Relaxed structures from a DFT study of interstitial F at the Σ5 (310)[001] symmetric tilt grain boundary in fluorite NiSi2

They can include metastable forms and reference structures, such as a clean host or a free molecule. Learned potentials proposed many of the starting structures, and made any amorphous part.

A slab (FNi56Si112), relaxed in r2SCAN with the first 26 atoms held:
169
Lattice="5.3861 8.5162 0 -5.3861 8.5162 0 0 0 37.64" pbc="T T F"
Ni -0.23 6.217 18.13
Ni -0.23 14.733 18.13
Si -4.056 10.479 18.212
Si 1.33 10.479 18.212
Si -1.439 10.577 18.234
Si 3.947 10.577 18.234
Si -1.525 4.531 19.101
Si -1.525 13.046 19.101
Si 1.354 4.805 19.171
Ni -2.628 8.946 19.198
Ni 2.758 8.946 19.198
Si 1.354 13.321 19.171
Ni -4.043 7.02 19.839
Si -1.496 6.996 19.829
Ni 1.343 7.019 19.839
Si 3.89 6.996 19.829
Si 0.082 2.97 19.974
Si 0.082 11.487 19.974
Ni -2.606 5.163 21.07
Ni 2.78 5.162 21.07
Si -3.947 8.991 21.174
Si 1.439 8.991 21.174
Si -1.452 9.127 21.224
Si 3.934 9.127 21.224
Ni 0.034 2.175 22.011
Ni 0.034 10.691 22.011
Si 2.546 4.162 6.488
Si 2.543 12.717 6.522
F 3.878 6.976 6.842
Si 1.243 2.397 7.272
Si 1.265 10.922 7.291
Si -0.977 11.709 7.637
Si -0.986 3.203 7.658
Si 0.857 4.896 8.039
Si 0.841 13.399 8.073
Ni -0.149 0.988 8.218
Ni -0.093 9.467 8.231
Si 3.869 7.613 8.345
Si -4.073 7.881 8.906
Si -1.619 7.861 8.907
Si 1.488 7.882 8.958
Ni -2.83 12.016 8.991
Ni 2.55 12.029 9.014
Ni -0.057 6.224 9.71
Ni -0.1 14.727 9.712
Si -1.479 10.345 9.795
Si 1.246 10.346 9.841
Si 3.887 10.316 9.809
Si -4.178 10.369 9.831
Si -1.459 4.512 10.536
Si -1.483 13.044 10.539
Si 1.23 4.477 10.578
Si 1.215 13.002 10.596
Ni -2.841 8.756 10.781
Ni 2.533 8.792 10.871
Si -4.212 7.036 11.43
Si -1.445 7.035 11.378
Si 1.207 7.049 11.43
Si 3.925 7.058 11.37
Ni -0.116 2.797 11.51
Ni -0.139 11.302 11.498
Ni -2.816 5.375 12.31
Ni 2.556 5.37 12.315
Si -4.186 9.614 12.38
Si -1.477 9.623 12.365
Si 1.181 9.631 12.419
Si 3.93 9.632 12.382
Si -1.483 3.671 13.128
Si -1.495 12.186 13.126
Si 1.233 12.179 13.139
Si 1.233 3.668 13.155
Ni -0.167 7.895 13.173
Ni -0.14 16.417 13.183
Si -1.513 6.234 14.02
Si 1.216 6.237 13.999
Si 3.877 6.243 13.998
Si 1.227 14.755 14.001
Ni -2.817 10.498 14.056
Ni 2.572 10.513 14.072
Ni -0.135 4.53 14.806
Ni -0.133 13.047 14.789
Si -4.18 8.789 14.87
Si -1.48 8.787 14.884
Si 1.2 8.793 14.861
Si 3.916 8.79 14.881
Si -1.455 2.858 15.71
Si 1.208 2.86 15.704
Ni -2.865 7.125 15.735
Ni 2.521 7.129 15.72
Si -1.453 11.372 15.696
Si 1.206 11.382 15.712
Ni -0.096 1.146 16.548
Si -1.499 5.404 16.486
Si 1.181 5.405 16.518
Ni -0.098 9.661 16.543
Si -1.498 13.924 16.475
Si 1.178 13.917 16.516
Ni -2.828 12.256 17.332
Ni 2.553 12.258 17.342
Si -1.476 7.992 17.392
Si 3.909 7.991 17.387
Si -4.137 7.937 17.601
Si 1.251 7.936 17.598
Si -4.002 6.658 22.083
Si 1.384 6.658 22.082
Si -1.304 6.677 22.177
Si 4.082 6.676 22.177
Si -1.334 3.994 22.71
Si 1.428 3.999 22.71
Si -1.334 12.51 22.709
Si 1.429 12.515 22.709
Ni -2.645 8.311 23.074
Ni 2.741 8.31 23.074
Ni 0.05 5.707 23.704
Si -4.002 10.025 23.745
Si 1.384 10.025 23.745
Ni 0.05 14.223 23.704
Si -1.296 10.029 23.768
Si 4.09 10.029 23.768
Si -4.014 7.405 24.64
Si 1.372 7.405 24.64
Ni -2.651 11.725 24.56
Ni 2.735 11.725 24.56
Si -1.277 7.418 24.668
Si 4.109 7.418 24.668
Ni 0.055 0.629 25.442
Si -1.29 4.858 25.392
Si 1.383 4.856 25.398
Ni 0.055 9.145 25.442
Si -1.29 13.374 25.392
Si 1.383 13.372 25.397
Si -1.312 2.321 26.278
Si 1.408 2.321 26.279
Ni -2.649 6.523 26.289
Ni 2.737 6.523 26.289
Si -1.312 10.837 26.279
Si 1.408 10.838 26.279
Ni 0.045 3.996 27.086
Si -3.962 8.272 27.102
Si -1.329 8.272 27.103
Si 1.425 8.273 27.102
Si 4.057 8.273 27.103
Ni 0.045 12.512 27.086
Ni -2.642 9.949 27.923
Ni 2.744 9.949 27.923
Si -1.292 5.677 27.982
Si 1.383 5.677 27.982
Si -1.292 14.193 27.982
Si 1.383 14.193 27.982
Ni 0.046 7.418 28.637
Ni 0.045 15.935 28.637
Si -1.333 3.164 28.883
Si 1.427 3.161 28.877
Si -1.333 11.68 28.883
Si 1.427 11.678 28.877
Ni -2.648 4.899 29.618
Ni 2.738 4.899 29.617
Si -3.997 9.042 29.714
Si -1.295 9.043 29.72
Si 1.389 9.042 29.713
Si 4.092 9.044 29.719
Ni 0.049 2.191 30.314
Ni 0.049 10.707 30.314
Si -1.155 6.497 30.467
Si 1.249 6.495 30.468
Si -1.157 15.013 30.467
Si 1.246 15.011 30.468
Ni -2.648 8.005 31.137
Ni 2.738 8.008 31.138
